Relaxed structures: BaAuGe

In BaAuGe, every Au atom was replaced by Zn, Ga or Ag. Each began in the structure of BaAuGe, and the atoms and the lattice relaxed within its symmetry.

BaAuGe (P-6m2), relaxed in r2SCAN (our DFT code):
{"group": "P-6m2", "cell": {"a": 4.467, "c": 4.897}, "sites": [["Au", "1d", "1/3", "2/3", 0.5], ["Ba", "1a", 0, 0, 0], ["Ge", "1f", "2/3", "1/3", 0.5]]}

BaAuGe (P-6m2), relaxed in PBEsol (our DFT code):
{"group": "P-6m2", "cell": {"a": 4.435, "c": 4.793}, "sites": [["Au", "1d", "1/3", "2/3", 0.5], ["Ba", "1a", 0, 0, 0], ["Ge", "1f", "2/3", "1/3", 0.5]]}

BaAuGe (P-6m2), relaxed in LDA (VASP):
{"group": "P-6m2", "cell": {"a": 4.407, "c": 4.722}, "sites": [["Au", "1d", "1/3", "2/3", 0.5], ["Ba", "1a", 0, 0, 0], ["Ge", "1f", "2/3", "1/3", 0.5]]}

BaAuGe (P-6m2), relaxed in OFR2 (VASP):
{"group": "P-6m2", "cell": {"a": 4.439, "c": 4.791}, "sites": [["Au", "1d", "1/3", "2/3", 0.5], ["Ba", "1a", 0, 0, 0], ["Ge", "1f", "2/3", "1/3", 0.5]]}

BaAuGe (P-6m2), relaxed in SCAN (GPAW):
{"group": "P-6m2", "cell": {"a": 4.417, "c": 4.942}, "sites": [["Au", "1d", "1/3", "2/3", 0.5], ["Ba", "1a", 0, 0, 0], ["Ge", "1f", "2/3", "1/3", 0.5]]}

BaZnGe (P-6m2), relaxed in PBEsol (our DFT code):
{"group": "P-6m2", "cell": {"a": 4.355, "c": 4.834}, "sites": [["Ba", "1a", 0, 0, 0], ["Ge", "1f", "2/3", "1/3", 0.5], ["Zn", "1d", "1/3", "2/3", 0.5]]}

BaZnGe (P-6m2), relaxed in OFR2 (VASP):
{"group": "P-6m2", "cell": {"a": 4.357, "c": 4.842}, "sites": [["Ba", "1a", 0, 0, 0], ["Ge", "1f", "2/3", "1/3", 0.5], ["Zn", "1d", "1/3", "2/3", 0.5]]}

BaZnGe (P-6m2), relaxed in SCAN (GPAW):
{"group": "P-6m2", "cell": {"a": 4.377, "c": 4.943}, "sites": [["Ba", "1a", 0, 0, 0], ["Ge", "1f", "2/3", "1/3", 0.5], ["Zn", "1d", "1/3", "2/3", 0.5]]}

BaGaGe (P-6m2), unstable to distortion according to a learned potential, relaxed in r2SCAN (our DFT code):
{"group": "P-6m2", "cell": {"a": 4.327, "c": 5.133}, "sites": [["Ba", "1a", 0, 0, 0], ["Ga", "1d", "1/3", "2/3", 0.5], ["Ge", "1f", "2/3", "1/3", 0.5]]}

BaGaGe (P-6m2), unstable to distortion according to a learned potential, relaxed in OFR2 (VASP):
{"group": "P-6m2", "cell": {"a": 4.293, "c": 5.031}, "sites": [["Ba", "1a", 0, 0, 0], ["Ga", "1d", "1/3", "2/3", 0.5], ["Ge", "1f", "2/3", "1/3", 0.5]]}

BaGaGe (P-6m2), unstable to distortion according to a learned potential, relaxed in SCAN (GPAW):
{"group": "P-6m2", "cell": {"a": 4.341, "c": 5.111}, "sites": [["Ba", "1a", 0, 0, 0], ["Ga", "1d", "1/3", "2/3", 0.5], ["Ge", "1f", "2/3", "1/3", 0.5]]}

BaAgGe (P-6m2), relaxed in r2SCAN (our DFT code):
{"group": "P-6m2", "cell": {"a": 4.508, "c": 4.926}, "sites": [["Ag", "1d", "1/3", "2/3", 0.5], ["Ba", "1a", 0, 0, 0], ["Ge", "1f", "2/3", "1/3", 0.5]]}

BaAgGe (P-6m2), relaxed in PBEsol (our DFT code):
{"group": "P-6m2", "cell": {"a": 4.481, "c": 4.775}, "sites": [["Ag", "1d", "1/3", "2/3", 0.5], ["Ba", "1a", 0, 0, 0], ["Ge", "1f", "2/3", "1/3", 0.5]]}

BaAgGe (P-6m2), relaxed in LDA (VASP):
{"group": "P-6m2", "cell": {"a": 4.433, "c": 4.722}, "sites": [["Ag", "1d", "1/3", "2/3", 0.5], ["Ba", "1a", 0, 0, 0], ["Ge", "1f", "2/3", "1/3", 0.5]]}

BaAgGe (P-6m2), relaxed in OFR2 (VASP):
{"group": "P-6m2", "cell": {"a": 4.473, "c": 4.821}, "sites": [["Ag", "1d", "1/3", "2/3", 0.5], ["Ba", "1a", 0, 0, 0], ["Ge", "1f", "2/3", "1/3", 0.5]]}

BaAgGe (P-6m2), relaxed in SCAN (GPAW):
{"group": "P-6m2", "cell": {"a": 4.459, "c": 4.977}, "sites": [["Ag", "1d", "1/3", "2/3", 0.5], ["Ba", "1a", 0, 0, 0], ["Ge", "1f", "2/3", "1/3", 0.5]]}

BaGaGe (P-6m2), held on the lattice of BaAuGe, relaxed in r2SCAN (our DFT code):
{"group": "P-6m2", "cell": {"a": 4.467, "c": 4.897}, "sites": [["Ba", "1a", 0, 0, 0], ["Ga", "1d", "1/3", "2/3", 0.5], ["Ge", "1f", "2/3", "1/3", 0.5]]}

BaGaGe (P-6m2), held on the lattice of BaAuGe, relaxed in PBEsol (our DFT code):
{"group": "P-6m2", "cell": {"a": 4.435, "c": 4.793}, "sites": [["Ba", "1a", 0, 0, 0], ["Ga", "1d", "1/3", "2/3", 0.5], ["Ge", "1f", "2/3", "1/3", 0.5]]}

BaGaGe (P-6m2), held on the lattice of BaAuGe, relaxed in OFR2 (VASP):
{"group": "P-6m2", "cell": {"a": 4.439, "c": 4.791}, "sites": [["Ba", "1a", 0, 0, 0], ["Ga", "1d", "1/3", "2/3", 0.5], ["Ge", "1f", "2/3", "1/3", 0.5]]}

BaGaGe (P-6m2), held on the lattice of BaAuGe, relaxed in SCAN (GPAW):
{"group": "P-6m2", "cell": {"a": 4.417, "c": 4.942}, "sites": [["Ba", "1a", 0, 0, 0], ["Ga", "1d", "1/3", "2/3", 0.5], ["Ge", "1f", "2/3", "1/3", 0.5]]}
